Relaxed point defects in MgAl4GeN6 (P21)

Each is one defect in a periodic cell, named by the atoms that it adds and removes. Nearby atoms may have rearranged, and its site needn't be the most stable one. Unless it was free, the lattice is the bulk crystal's, which may come from another functional.

One N vacancy (Al32Ge8Mg8N47, charge +1), loosely relaxed in HSE06:
95
Lattice="0 10.0881 0 -4.7402 5.044 -8.1415 -7.8993 5.044 8.1404" pbc="T T T"
Al -4.723 4.866 -6.305
Al -4.736 10.125 -6.3
N -4.649 12.018 -6.275
Al -7.929 7.589 -4.504
N -7.886 9.493 -4.534
N -4.751 9.498 -4.493
Al -7.923 12.621 -4.498
Al -4.72 12.605 -4.49
N -7.884 14.533 -4.537
N -4.742 14.549 -4.494
Al -4.723 7.636 -4.385
N -6.302 6.966 -3.674
N -6.305 12.016 -3.653
Al -3.124 5.051 -3.64
N -3.179 6.968 -3.624
Al -6.353 10.11 -3.631
Al -3.123 10.115 -3.64
N -3.168 12.019 -3.602
Al -6.346 15.136 -3.638
N -3.058 4.424 -1.871
N -9.379 9.458 -1.872
N -6.413 9.46 -1.874
N -3.055 9.462 -1.871
N -9.377 14.503 -1.871
N -6.411 14.509 -1.877
Al -6.33 7.581 -1.834
Al -3.146 7.579 -1.82
Al -9.475 12.623 -1.82
Al -6.326 12.625 -1.84
Al -3.149 12.63 -1.822
Al -9.468 17.663 -1.836
N -7.892 6.931 -1.052
N -1.572 6.929 -1.052
N -1.563 1.893 -1.042
Ge -1.568 5.062 -0.954
Ge -7.898 10.113 -0.954
Ge -1.563 10.12 -0.975
N -7.895 11.977 -1.046
Ge -7.897 15.152 -0.952
Mg -4.741 5.024 -0.897
N -4.737 7.118 -0.889
Mg -11.054 10.077 -0.913
Mg -4.74 10.071 -0.899
N -11.075 12.163 -0.863
N -4.736 12.161 -0.882
Mg -11.058 15.081 -0.895
N -11.058 17.184 -0.89
Mg -1.564 2.493 0.89
N -1.566 4.578 0.886
Mg -7.898 7.543 0.897
Mg -1.595 7.542 0.887
Ge -4.744 7.59 0.949
N -7.9 9.642 0.879
N -1.561 9.684 0.884
Mg -7.928 12.579 0.903
Ge -4.741 12.64 0.947
N -7.901 14.672 0.877
Ge -11.043 17.651 0.929
N -4.744 4.414 1.046
N -11.05 9.446 1.03
N -4.739 9.457 1.044
Ge -11.197 12.597 1.001
N -11.086 14.486 1.061
Al -6.317 5.052 1.846
Al -3.171 5.055 1.83
Al -9.482 10.103 1.827
Al -6.312 10.1 1.846
Al -3.179 10.112 1.839
Al -9.491 15.126 1.824
N -6.222 6.938 1.865
N -3.256 6.941 1.865
N -9.646 11.98 1.868
N -6.223 11.984 1.86
N -3.239 11.993 1.865
N -9.58 17.016 1.866
Al -9.488 7.575 3.638
Al -6.3 7.57 3.634
N -9.466 9.485 3.6
N -6.328 9.482 3.648
Al -9.491 12.627 3.631
Al -6.302 12.614 3.629
N -9.466 14.531 3.607
N -6.328 14.525 3.65
Al -4.726 5.059 4.498
N -7.888 6.96 4.485
N -4.754 6.968 4.538
Al -7.91 10.092 4.496
Al -4.725 10.097 4.5
N -7.894 12.005 4.476
N -4.75 12.009 4.527
Al -7.907 15.137 4.496
Al -7.896 7.579 6.284
N -7.994 9.46 6.262
Al -7.898 12.611 6.283
N -7.988 14.496 6.266

One N vacancy (Al32Ge8Mg8N47, atomic moments summing to 0.5 μB), relaxed in HSE06:
95
Lattice="0 10.0881 0 -4.7402 5.044 -8.1415 -7.8993 5.044 8.1404" pbc="T T T"
Al -4.715 10.097 -6.309
N -4.647 11.987 -6.27
Al -4.745 5.051 -6.236
Al -4.783 7.521 -4.463
Al -7.922 7.577 -4.492
N -4.753 9.443 -4.508
N -7.881 9.483 -4.538
Al -7.898 12.614 -4.515
Al -4.714 12.595 -4.494
N -7.874 14.528 -4.544
N -4.743 14.507 -4.454
Al -3.137 10.08 -3.654
N -6.297 11.992 -3.654
Al -3.13 5.042 -3.634
N -6.349 6.954 -3.593
N -3.192 6.954 -3.623
Al -6.335 10.08 -3.64
N -3.165 11.992 -3.601
Al -6.342 15.134 -3.623
N -3.048 4.416 -1.864
N -9.375 9.465 -1.876
N -6.41 9.466 -1.864
N -3.051 9.457 -1.872
Al -9.441 12.634 -1.869
N -9.361 14.519 -1.888
N -6.41 14.501 -1.862
Al -6.337 7.585 -1.814
Al -3.15 7.573 -1.833
Al -6.311 12.618 -1.848
Al -3.133 12.621 -1.822
Al -9.471 17.671 -1.832
N -1.572 6.926 -1.051
N -7.881 11.982 -1.058
N -1.545 1.894 -1.044
N -7.904 6.938 -1.028
Ge -7.898 10.121 -0.954
Ge -1.561 10.121 -0.97
N -11.019 12.169 -0.99
Mg -4.732 5.022 -0.9
Ge -1.561 5.055 -0.945
N -4.737 7.117 -0.882
Mg -11.058 10.09 -0.912
Mg -4.731 10.069 -0.899
N -4.725 12.158 -0.884
Mg -11.047 15.107 -0.918
Ge -7.892 15.16 -0.947
N -11.067 17.214 -0.889
Mg -1.482 2.446 0.938
N -1.554 4.557 0.885
Mg -7.903 7.556 0.909
Ge -4.73 7.589 0.949
Mg -1.566 7.566 0.889
N -7.907 9.652 0.881
N -1.556 9.687 0.883
Ge -11.19 12.614 0.883
Mg -7.933 12.586 0.893
Ge -4.732 12.64 0.945
N -7.893 14.68 0.881
Ge -11.07 17.685 0.942
N -4.735 4.416 1.043
N -4.734 9.458 1.046
N -11.056 14.519 1.018
N -11.093 9.481 1.052
Al -3.15 5.045 1.823
Al -6.308 5.056 1.841
Al -9.506 10.122 1.823
Al -6.312 10.106 1.841
Al -3.164 10.12 1.832
N -9.649 11.996 1.84
Al -9.493 15.143 1.812
N -6.216 6.942 1.857
N -3.236 6.937 1.85
N -6.223 11.991 1.854
N -3.241 11.998 1.867
N -9.589 17.038 1.86
Al -9.496 7.573 3.634
Al -6.293 7.571 3.626
N -9.469 9.486 3.596
N -6.327 9.485 3.642
Al -9.52 12.622 3.608
Al -6.308 12.618 3.625
N -9.466 14.529 3.592
N -6.327 14.529 3.644
Al -4.717 5.056 4.489
N -7.888 6.96 4.46
N -4.73 6.965 4.5
Al -7.916 10.096 4.488
Al -4.716 10.101 4.485
N -7.903 12.008 4.463
N -4.761 12.011 4.529
Al -7.914 15.136 4.487
Al -7.881 7.582 6.262
N -7.989 9.467 6.254
Al -7.907 12.619 6.273
N -7.99 14.502 6.256

One N vacancy (Al32Ge8Mg8N47, charge -1), relaxed in HSE06:
95
Lattice="0 10.0881 0 -4.7402 5.044 -8.1415 -7.8993 5.044 8.1404" pbc="T T T"
Al -4.697 10.082 -6.314
N -4.651 11.975 -6.256
Al -4.785 5.145 -6.148
Al -4.826 7.418 -4.521
Al -7.914 7.565 -4.486
N -4.755 9.403 -4.52
N -7.882 9.473 -4.535
Al -7.882 12.607 -4.524
Al -4.712 12.572 -4.479
N -7.87 14.523 -4.545
N -4.744 14.451 -4.392
Al -3.148 10.052 -3.658
Al -3.139 5.033 -3.618
N -3.201 6.942 -3.609
Al -6.324 10.051 -3.642
N -6.299 11.967 -3.648
N -3.162 11.967 -3.592
Al -6.339 15.131 -3.611
N -6.38 6.946 -3.535
N -3.055 9.448 -1.87
N -9.379 9.469 -1.872
N -6.411 9.465 -1.852
Al -9.421 12.642 -1.897
N -9.35 14.529 -1.898
N -3.042 4.405 -1.848
Al -6.345 7.585 -1.79
Al -3.155 7.565 -1.833
Al -6.306 12.613 -1.848
Al -3.126 12.609 -1.815
N -6.412 14.495 -1.847
Al -9.477 17.677 -1.825
N -7.876 11.987 -1.058
N -10.983 12.17 -1.074
N -1.542 1.887 -1.042
N -7.917 6.945 -1.004
N -1.573 6.92 -1.046
Ge -7.902 10.127 -0.951
Ge -1.564 10.115 -0.961
Mg -4.73 5.017 -0.896
Ge -1.555 5.046 -0.934
N -4.74 7.112 -0.868
Mg -11.069 10.107 -0.896
Mg -4.728 10.064 -0.893
N -4.724 12.153 -0.879
Mg -11.039 15.129 -0.934
Ge -7.892 15.165 -0.938
N -11.075 17.235 -0.886
Ge -11.249 12.65 0.804
N -1.549 4.549 0.891
Mg -7.912 7.571 0.925
Mg -1.554 7.572 0.893
N -7.921 9.665 0.888
N -1.562 9.674 0.88
Mg -7.961 12.588 0.897
Ge -4.731 12.638 0.95
N -7.889 14.685 0.889
Mg -1.408 2.415 0.974
N -4.734 4.416 1.049
Ge -4.725 7.59 0.958
N -11.028 14.573 0.988
Ge -11.09 17.706 0.957
N -11.136 9.501 1.079
N -4.738 9.461 1.056
Al -3.139 5.034 1.825
Al -6.307 5.058 1.844
N -3.227 6.93 1.846
Al -9.54 10.142 1.828
Al -6.32 10.112 1.843
Al -3.151 10.126 1.831
N -9.685 12.009 1.825
Al -9.493 15.16 1.808
N -6.217 6.946 1.861
N -6.235 11.996 1.853
N -3.242 12.001 1.865
N -9.595 17.058 1.866
Al -9.505 7.574 3.638
Al -6.292 7.571 3.631
N -9.476 9.488 3.602
N -6.33 9.488 3.645
Al -9.548 12.616 3.592
Al -6.317 12.62 3.625
N -9.47 14.527 3.588
N -6.328 14.532 3.648
Al -4.714 5.057 4.491
N -7.893 6.961 4.451
N -4.713 6.965 4.477
Al -7.925 10.099 4.488
Al -4.712 10.106 4.479
N -7.914 12.011 4.459
N -4.77 12.014 4.531
Al -7.923 15.137 4.487
Al -7.872 7.578 6.261
N -7.986 9.469 6.252
Al -7.915 12.623 6.272
N -7.994 14.504 6.254

One N vacancy (Al32Ge8Mg8N47, charge -2, atomic moments summing to 0.4 μB), relaxed in HSE06:
95
Lattice="0 10.0881 0 -4.7402 5.044 -8.1415 -7.8993 5.044 8.1404" pbc="T T T"
Al -4.692 10.011 -6.295
N -4.639 11.935 -6.256
Al -4.763 5.126 -6.208
Al -4.848 7.49 -4.603
Al -7.89 7.569 -4.502
N -7.879 9.482 -4.53
Al -7.884 12.619 -4.525
Al -4.707 12.555 -4.487
N -7.874 14.531 -4.546
N -4.743 9.488 -4.442
N -4.744 14.432 -4.415
Al -3.159 5.045 -3.642
N -3.225 6.957 -3.629
Al -6.323 10.079 -3.625
Al -3.14 10.082 -3.637
N -6.313 11.987 -3.642
N -3.142 11.99 -3.582
Al -6.321 15.143 -3.637
N -6.369 6.955 -3.538
N -3.052 4.414 -1.864
Al -3.161 7.576 -1.852
N -9.388 9.47 -1.868
N -3.048 9.457 -1.862
Al -9.433 12.643 -1.891
N -9.343 14.53 -1.905
N -6.409 14.506 -1.858
Al -6.343 7.588 -1.798
N -6.422 9.47 -1.841
Al -6.309 12.626 -1.85
Al -3.119 12.62 -1.806
Al -9.483 17.673 -1.828
N -1.579 6.923 -1.071
N -7.88 11.992 -1.056
N -10.99 12.181 -1.067
N -1.544 1.884 -1.016
N -7.918 6.95 -1.004
Mg -4.729 5.023 -0.9
Ge -1.565 5.053 -0.946
N -4.74 7.118 -0.867
Mg -11.079 10.121 -0.87
Ge -7.91 10.13 -0.946
Mg -4.727 10.069 -0.9
Ge -1.558 10.105 -0.94
N -4.729 12.159 -0.883
Mg -11.041 15.094 -0.93
Ge -7.888 15.17 -0.945
N -11.072 17.197 -0.905
N -1.573 4.583 0.871
Mg -1.547 7.516 0.889
Mg -7.911 7.576 0.925
N -1.585 9.595 0.869
N -7.922 9.669 0.892
Ge -11.309 12.626 0.865
Mg -7.979 12.587 0.901
Ge -4.731 12.638 0.947
N -7.878 14.68 0.882
Mg -1.367 2.429 1.028
N -4.738 4.418 1.049
Ge -4.724 7.599 0.957
N -11.002 14.584 0.988
Ge -11.071 17.644 0.952
N -11.105 9.42 1.064
N -4.746 9.469 1.055
Al -3.141 5.036 1.823
Al -6.308 5.06 1.843
Al -9.554 10.126 1.828
Al -6.324 10.118 1.844
Al -3.138 10.113 1.821
N -9.693 11.994 1.833
Al -9.483 15.151 1.815
N -6.217 6.95 1.863
N -3.241 6.928 1.852
N -6.241 12.002 1.851
N -3.249 11.99 1.854
N -9.566 17.038 1.882
Al -9.498 7.581 3.64
Al -6.294 7.574 3.637
N -9.473 9.492 3.606
N -6.328 9.492 3.647
Al -9.561 12.615 3.592
Al -6.318 12.624 3.624
N -9.466 14.525 3.6
N -6.325 14.537 3.648
Al -4.713 5.062 4.496
N -7.891 6.963 4.459
N -4.713 6.97 4.478
Al -7.927 10.105 4.49
Al -4.706 10.118 4.478
N -7.914 12.015 4.456
N -4.761 12.027 4.521
Al -7.921 15.14 4.494
N -7.995 9.462 6.246
Al -7.875 7.572 6.279
Al -7.91 12.618 6.272
N -7.987 14.501 6.256

One N vacancy (Al32Ge8Mg8N47, charge -3), loosely relaxed in HSE06:
95
Lattice="0 10.0881 0 -4.7402 5.044 -8.1415 -7.8993 5.044 8.1404" pbc="T T T"
Al -4.73 5.121 -6.278
Al -4.673 9.912 -6.282
N -4.634 11.887 -6.252
Al -4.84 7.563 -4.637
N -7.873 14.54 -4.552
Al -7.876 7.576 -4.51
N -7.878 9.49 -4.528
Al -4.704 12.543 -4.5
Al -7.885 12.631 -4.527
N -4.739 9.549 -4.372
N -4.74 14.424 -4.442
Al -3.172 5.051 -3.659
Al -6.302 15.156 -3.662
N -3.232 6.963 -3.629
Al -6.327 10.104 -3.611
Al -3.128 10.103 -3.621
N -6.323 12.007 -3.637
N -3.132 12.006 -3.578
N -6.359 6.966 -3.547
N -3.062 4.42 -1.874
Al -3.161 7.584 -1.857
N -9.398 9.475 -1.861
N -3.042 9.463 -1.854
Al -9.446 12.648 -1.89
N -9.329 14.533 -1.918
N -6.403 14.52 -1.87
Al -6.344 7.595 -1.808
N -6.432 9.477 -1.831
Al -6.314 12.641 -1.85
Al -3.118 12.627 -1.806
Al -9.49 17.674 -1.829
N -1.58 6.925 -1.084
N -7.885 11.999 -1.055
N -11 12.195 -1.089
N -1.55 1.885 -1.009
Ge -1.572 5.057 -0.955
N -7.917 6.957 -1.006
Mg -4.728 5.033 -0.903
N -4.743 7.128 -0.867
Ge -7.92 10.135 -0.94
Mg -4.727 10.075 -0.907
Ge -1.551 10.101 -0.927
N -4.733 12.166 -0.885
Mg -11.039 15.046 -0.928
Ge -7.884 15.175 -0.949
N -11.069 17.16 -0.925
Mg -11.093 10.151 -0.836
N -1.596 4.602 0.856
Mg -1.535 7.473 0.89
Mg -7.91 7.582 0.925
N -1.602 9.543 0.858
N -7.922 9.674 0.896
Mg -8.011 12.588 0.905
Ge -4.739 12.641 0.946
N -7.862 14.678 0.877
Ge -11.06 17.569 0.948
Mg -1.359 2.438 1.048
N -4.739 4.422 1.048
Ge -4.723 7.608 0.957
Ge -11.399 12.563 0.954
N -10.967 14.614 0.98
N -11.075 9.334 1.051
N -4.75 9.477 1.053
Al -3.141 5.043 1.822
Al -6.306 5.065 1.842
Al -9.57 10.106 1.83
Al -6.327 10.123 1.845
Al -3.127 10.109 1.812
N -6.253 12.007 1.848
N -3.257 11.988 1.848
Al -9.472 15.147 1.818
N -3.247 6.932 1.855
N -6.215 6.956 1.865
N -9.706 11.974 1.855
N -9.537 17.027 1.897
Al -9.491 7.584 3.643
Al -6.294 7.576 3.645
N -9.473 9.491 3.611
N -6.327 9.498 3.648
Al -9.569 12.616 3.597
Al -6.319 12.629 3.622
N -9.459 14.524 3.611
N -6.323 14.542 3.648
Al -4.714 5.065 4.502
N -7.89 6.962 4.459
N -4.708 6.972 4.475
Al -7.932 10.108 4.491
Al -4.7 10.127 4.473
N -7.909 12.016 4.456
N -4.756 12.035 4.512
Al -7.919 15.141 4.504
N -8.007 9.46 6.239
Al -7.875 7.571 6.285
Al -7.901 12.614 6.274
N -7.98 14.497 6.262
